Relaxed structures: KGeH3

In KGeH3, one Ge atom in 6 was replaced by In, Sn or Sb. All runs used one cell of 30 atoms, in which the atoms and the lattice relaxed.

KGeH3 (P21/m), relaxed in HSE03:
{"group": "P2_1/m", "cell": {"a": 4.823, "b": 5.456, "c": 7.004, "beta": 109.66}, "sites": [["Ge", "2e", 0.3828, 0.25, 0.8232], ["H", "2e", 0.2794, 0.75, 0.1638], ["H", "4f", 0.2998, 0.0372, 0.6535], ["K", "2e", 0.145, 0.25, 0.2551]]}

In substituting for Ge in KGeH3 (P21/m), 1 in 6, spin-polarized, relaxed in HSE06:
30
Lattice="-4.8552 -5.4916 0.0358 2.5567 -5.4841 6.6119 -2.2919 5.4929 6.6585" pbc="T T T"
Ge -2.296 -1.387 1.194
K -4.832 -4.124 1.66
H -2.346 -2.553 2.311
H -2.353 -0.23 2.313
H -0.121 -0.057 4.225
H -5.008 -2.717 4.281
H -0.091 -2.966 4.426
H -0.084 -5.284 4.451
K -2.426 -1.371 4.948
K -2.39 -6.914 4.955
In -4.687 -4.136 5.343
H 1.651 -4.107 5.426
Ge 0.042 -4.111 5.549
H -2.918 -4.124 5.628
H -3.206 1.373 5.658
H -1.33 -6.877 7.639
H -1.366 -1.276 7.716
Ge -4.597 -1.474 7.846
H -6.194 -1.434 7.791
Ge 0.232 -1.239 7.802
K -2.132 -4.106 8.359
K -2.297 1.391 8.484
H 0.265 -2.434 8.881
H -4.545 -0.282 8.932
H -4.599 -2.6 8.999
H 0.216 -0.114 8.956
H -2.244 -5.247 11.017
H -2.235 -2.932 11.047
K 0.146 -1.312 11.567
Ge -2.254 -4.105 12.152

In substituting for Ge in KGeH3 (P21/m), 1 in 6, spin-polarized, relaxed in PBEsol:
30
Lattice="-4.6983 -5.3173 0.0617 2.4328 -5.3057 6.43 -2.2696 5.3323 6.5248" pbc="T T T"
Ge -2.267 -1.337 1.142
K -4.685 -3.997 1.695
H -2.317 -2.501 2.281
H -2.296 -0.18 2.279
H -0.097 -0.105 4.084
H -4.87 -2.62 4.21
H -0.098 -5.134 4.332
H -0.093 -2.82 4.316
K -2.325 -6.698 4.816
K -2.376 -1.33 4.824
In -4.544 -4.042 5.297
H 1.646 -3.974 5.315
H -2.747 -3.998 5.511
Ge 0.021 -3.97 5.453
H -3.047 1.337 5.551
H -1.445 -6.631 7.463
H -6.149 -1.378 7.625
Ge -4.537 -1.433 7.638
H -1.488 -1.224 7.565
Ge 0.122 -1.126 7.562
K -2.128 -3.949 8.206
K -2.309 1.369 8.304
H 0.243 -2.347 8.629
H -4.477 -0.24 8.743
H -4.541 -2.555 8.811
H 0.119 -0.031 8.756
H -2.249 -5.109 10.777
H -2.237 -2.797 10.797
K 0.082 -1.259 11.278
Ge -2.239 -3.964 11.926

In substituting for Ge in KGeH3 (P21/m), 1 in 6, spin-polarized, relaxed in r2SCAN:
30
Lattice="-4.8076 -5.4143 0.0481 2.5129 -5.4056 6.5311 -2.2942 5.4222 6.5997" pbc="T T T"
Ge -2.285 -1.366 1.209
K -4.796 -4.065 1.664
H -2.351 -2.528 2.324
H -2.355 -0.213 2.322
H -0.111 -0.079 4.141
H -4.969 -2.673 4.236
H -0.089 -2.909 4.349
H -0.086 -5.216 4.382
K -2.366 -6.81 4.912
K -2.412 -1.362 4.909
In -4.662 -4.098 5.304
H 1.639 -4.044 5.35
Ge 0.036 -4.045 5.473
H -2.887 -4.071 5.562
H -3.175 1.357 5.595
H -1.358 -6.776 7.567
H -6.177 -1.404 7.735
H -1.405 -1.255 7.663
Ge 0.187 -1.189 7.729
Ge -4.585 -1.456 7.79
K -2.144 -4.038 8.275
K -2.313 1.381 8.383
H 0.246 -2.396 8.787
H -4.603 -2.571 8.945
H -4.534 -0.264 8.866
H 0.161 -0.086 8.895
H -2.249 -5.178 10.881
H -2.24 -2.872 10.915
K 0.123 -1.283 11.456
Ge -2.263 -4.043 12.015

In substituting for Ge in KGeH3 (P21/m), 1 in 6, spin-polarized, relaxed in HSE03:
30
Lattice="-4.8497 -5.4933 0.0346 2.5555 -5.4858 6.6158 -2.2901 5.4967 6.6639" pbc="T T T"
Ge -2.293 -1.387 1.189
K -4.825 -4.125 1.663
H -2.338 -2.552 2.31
H -2.344 -0.23 2.309
H -0.121 -0.055 4.225
H -5.005 -2.718 4.29
H -0.093 -2.968 4.428
H -0.088 -5.285 4.454
K -2.428 -1.371 4.943
K -2.39 -6.915 4.955
In -4.682 -4.142 5.351
H 1.651 -4.109 5.43
H -2.91 -4.126 5.633
Ge 0.041 -4.113 5.553
H -3.199 1.375 5.661
H -1.331 -6.879 7.648
H -1.371 -1.276 7.726
Ge -4.591 -1.47 7.85
H -6.191 -1.431 7.801
Ge 0.228 -1.236 7.802
K -2.128 -4.107 8.369
K -2.291 1.394 8.493
H 0.27 -2.434 8.88
H -4.535 -0.279 8.938
H -4.588 -2.598 9.003
H 0.217 -0.114 8.96
H -2.243 -5.246 11.026
H -2.233 -2.931 11.056
K 0.147 -1.31 11.569
Ge -2.25 -4.104 12.162

Sn substituting for Ge in KGeH3 (P21/m), 1 in 6, relaxed in HSE06:
30
Lattice="-4.8756 -5.4936 0.045 2.5571 -5.4887 6.6076 -2.3077 5.4889 6.6527" pbc="T T T"
Ge -2.278 -1.368 1.188
K -4.774 -4.119 1.701
H -2.294 -2.535 2.301
H -2.302 -0.214 2.311
H -0.033 0.081 4.232
H -4.906 -2.843 4.28
H -0.076 -5.28 4.394
H -0.084 -2.959 4.383
K -2.451 -1.394 4.937
K -2.418 -6.896 4.957
Ge -0.016 -4.113 5.506
H 1.589 -4.107 5.489
Sn -4.92 -4.129 5.551
H -3.128 -4.132 5.607
H -3.308 1.369 5.589
H -1.316 -6.864 7.679
H -1.329 -1.371 7.734
H -6.192 -1.378 7.792
Ge 0.268 -1.355 7.818
Ge -4.594 -1.402 7.851
K -2.158 -4.125 8.362
K -2.268 1.381 8.43
H 0.291 -2.528 8.924
H -4.609 -5.693 8.986
H -4.586 -2.55 8.98
H -4.552 -0.225 8.953
H -2.356 -5.269 10.985
H -2.346 -2.948 10.994
K 0.102 -1.323 11.559
Ge -2.349 -4.114 12.107

Sn substituting for Ge in KGeH3 (P21/m), 1 in 6, relaxed in PBEsol:
30
Lattice="-4.7128 -5.3474 0.08 2.4267 -5.346 6.4421 -2.2821 5.3452 6.5211" pbc="T T T"
Ge -2.237 -1.331 1.134
K -4.641 -4.011 1.718
H -2.241 -2.496 2.268
H -2.235 -0.176 2.274
H -0.053 0.046 4.124
H -4.773 -2.735 4.206
H -0.104 -5.167 4.295
H -0.104 -2.848 4.291
K -2.358 -6.714 4.845
K -2.389 -1.349 4.826
Ge -0.034 -4.004 5.429
H 1.586 -4.003 5.365
Sn -4.771 -4.02 5.498
H -2.961 -4.019 5.503
H -3.14 1.334 5.495
H -1.424 -6.677 7.525
H -6.139 -1.347 7.65
H -1.435 -1.333 7.563
Ge 0.179 -1.325 7.596
Ge -4.526 -1.356 7.666
K -2.165 -4.017 8.224
K -2.26 1.345 8.272
H 0.211 -2.493 8.725
H -4.52 -5.511 8.812
H -4.502 -2.511 8.806
H -4.49 -0.186 8.794
H -2.352 -5.167 10.774
H -2.345 -2.848 10.776
K 0.029 -1.294 11.284
Ge -2.328 -4.01 11.911

Sn substituting for Ge in KGeH3 (P21/m), 1 in 6, relaxed in r2SCAN:
30
Lattice="-4.8326 -5.416 0.0625 2.5116 -5.4124 6.5383 -2.313 5.4125 6.6007" pbc="T T T"
Ge -2.265 -1.348 1.206
K -4.754 -4.062 1.691
H -2.297 -2.511 2.316
H -2.303 -0.197 2.324
H -4.865 -2.784 4.228
H -0.033 0.061 4.162
H -0.08 -5.218 4.331
H -0.088 -2.906 4.319
K -2.397 -6.796 4.929
K -2.433 -1.373 4.912
Ge -0.031 -4.054 5.44
H 1.569 -4.049 5.427
Sn -4.894 -4.072 5.5
H -3.289 1.35 5.55
H -3.102 -4.074 5.561
H -1.343 -6.767 7.619
H -6.178 -1.358 7.743
H -1.357 -1.35 7.671
Ge -4.587 -1.38 7.814
Ge 0.234 -1.337 7.764
K -2.187 -4.067 8.287
K -2.289 1.361 8.349
H -4.614 -5.6 8.945
H -4.594 -2.526 8.938
H 0.241 -2.505 8.867
H -4.563 -0.208 8.915
H -2.362 -5.209 10.874
H -2.353 -2.896 10.882
K 0.071 -1.306 11.466
Ge -2.369 -4.058 11.992

Sn substituting for Ge in KGeH3 (P21/m), 1 in 6, relaxed in HSE03:
30
Lattice="-4.8676 -5.4973 0.0401 2.5613 -5.4939 6.6182 -2.2982 5.4934 6.6577" pbc="T T T"
Ge -2.273 -1.368 1.18
K -4.764 -4.123 1.704
H -2.28 -2.535 2.296
H -2.288 -0.214 2.305
H -0.034 0.082 4.241
H -4.9 -2.846 4.284
H -0.078 -5.284 4.403
H -0.086 -2.963 4.392
K -2.446 -1.394 4.932
K -2.411 -6.898 4.955
Ge -0.011 -4.117 5.516
H 1.595 -4.111 5.49
Sn -4.907 -4.132 5.558
H -3.113 -4.135 5.605
H -3.293 1.37 5.581
H -1.309 -6.869 7.694
H -6.177 -1.378 7.805
H -1.323 -1.372 7.751
Ge 0.276 -1.357 7.823
Ge -4.578 -1.401 7.852
K -2.146 -4.128 8.376
K -2.253 1.382 8.445
H 0.308 -2.531 8.929
H -4.585 -5.699 8.988
H -4.561 -2.549 8.983
H -4.527 -0.223 8.955
H -2.348 -5.274 10.999
H -2.338 -2.953 11.009
K 0.112 -1.326 11.566
Ge -2.331 -4.119 12.123

Sb substituting for Ge in KGeH3 (P21/m), 1 in 6, spin-polarized, relaxed in HSE06:
30
Lattice="-5.0318 -5.3543 0.0651 2.6105 -5.35 6.5517 -2.4073 5.3453 6.6109" pbc="T T T"
Ge -2.347 -1.346 1.247
K -4.989 -4.029 1.601
H -2.429 -2.523 2.347
H -2.355 -0.197 2.375
H -4.91 -5.28 4.359
H -0.131 -5.132 4.373
H -4.954 -2.771 4.352
H -0.119 -2.799 4.378
K -2.443 -6.671 4.976
K -2.567 -1.358 4.95
H -2.993 -4.013 5.359
H 1.603 -3.981 5.375
Ge -0.02 -3.965 5.486
Sb -5.065 -4.024 5.55
H -3.58 1.293 5.609
H -1.325 -6.656 7.642
H -6.347 -1.468 7.594
H -1.268 -1.259 7.587
Ge 0.317 -1.286 7.798
Ge -4.774 -1.385 7.867
K -2.282 -3.999 8.209
K -2.449 1.334 8.392
H 0.231 -2.464 8.889
H -4.95 -0.198 8.938
H -4.778 -5.483 8.979
H -4.836 -2.528 8.993
H -2.522 -5.236 10.904
H -2.52 -2.91 10.884
K -0.098 -1.336 11.459
Ge -2.561 -4.067 12.008

Sb substituting for Ge in KGeH3 (P21/m), 1 in 6, spin-polarized, relaxed in PBEsol (doubtful):
30
Lattice="-4.7825 -5.2195 0.0953 2.4424 -5.2179 6.3571 -2.3431 5.2239 6.4597" pbc="T T T"
Ge -2.268 -1.314 1.185
K -4.754 -3.937 1.637
H -2.321 -2.484 2.316
H -2.248 -0.148 2.321
H -4.746 -5.192 4.221
H -0.171 -5.047 4.213
H -0.15 -2.703 4.222
H -4.772 -2.616 4.221
K -2.364 -6.569 4.831
K -2.418 -1.299 4.81
H -2.948 -3.907 5.26
Ge -0.152 -3.881 5.344
H 1.496 -3.892 5.322
Sb -4.865 -3.901 5.432
H -3.279 1.287 5.486
H -1.439 -6.495 7.483
H -6.187 -1.413 7.463
H -1.376 -1.224 7.454
Ge 0.241 -1.235 7.515
Ge -4.582 -1.356 7.628
K -2.209 -3.893 8.118
K -2.395 1.317 8.177
H 0.232 -2.424 8.623
H -4.551 -5.296 8.744
H -4.7 -0.166 8.728
H -4.615 -2.508 8.766
H -2.456 -2.798 10.65
H -2.446 -5.13 10.672
K -0.124 -1.244 11.141
Ge -2.466 -3.953 11.793

Sb substituting for Ge in KGeH3 (P21/m), 1 in 6, spin-polarized, relaxed in r2SCAN:
30
Lattice="-4.9601 -5.3003 0.0827 2.5497 -5.2964 6.4761 -2.3988 5.2934 6.555" pbc="T T T"
Ge -2.325 -1.337 1.26
K -4.93 -3.988 1.621
H -2.51 -5.482 2.339
H -2.42 -2.505 2.36
H -2.349 -0.185 2.378
H -4.861 -5.241 4.295
H -0.14 -5.091 4.305
H -0.125 -2.766 4.309
H -4.896 -2.716 4.286
K -2.422 -6.622 4.941
K -2.527 -1.336 4.917
H -2.96 -3.975 5.28
H 1.567 -3.945 5.326
Ge -0.051 -3.929 5.415
Sb -5.015 -3.976 5.485
H -3.516 1.284 5.568
H -1.305 -1.252 7.526
H -1.359 -6.594 7.573
H -6.303 -1.438 7.551
Ge 0.276 -1.271 7.729
Ge -4.734 -1.369 7.821
K -2.288 -3.958 8.15
K -2.444 1.32 8.3
H 0.188 -2.445 8.817
H -4.76 -5.417 8.922
H -4.813 -2.513 8.938
H -2.504 -5.189 10.791
H -2.507 -2.871 10.776
K -0.111 -1.312 11.359
Ge -2.555 -4.025 11.895

Sb substituting for Ge in KGeH3 (P21/m), 1 in 6, spin-polarized, relaxed in HSE03:
30
Lattice="-5.0269 -5.356 0.0657 2.6089 -5.3534 6.5577 -2.4048 5.3463 6.6146" pbc="T T T"
Ge -2.347 -1.347 1.242
K -4.984 -4.031 1.606
H -2.423 -2.524 2.344
H -2.349 -0.197 2.371
H -4.904 -5.282 4.364
H -0.131 -5.135 4.377
H -4.949 -2.773 4.358
H -0.121 -2.801 4.383
K -2.564 -1.357 4.948
K -2.44 -6.677 4.976
H -2.993 -4.014 5.375
H 1.6 -3.983 5.384
Ge -0.024 -3.968 5.491
Sb -5.059 -4.027 5.558
H -3.569 1.292 5.608
H -6.347 -1.469 7.607
H -1.274 -1.263 7.601
H -1.33 -6.659 7.653
Ge 0.315 -1.288 7.796
Ge -4.77 -1.388 7.866
K -2.278 -4.002 8.226
K -2.446 1.333 8.399
H 0.24 -2.468 8.888
H -4.936 -0.198 8.938
H -4.767 -5.488 8.981
H -4.826 -2.528 8.998
H -2.522 -5.241 10.917
H -2.52 -2.914 10.896
K -0.097 -1.338 11.463
Ge -2.556 -4.071 12.022
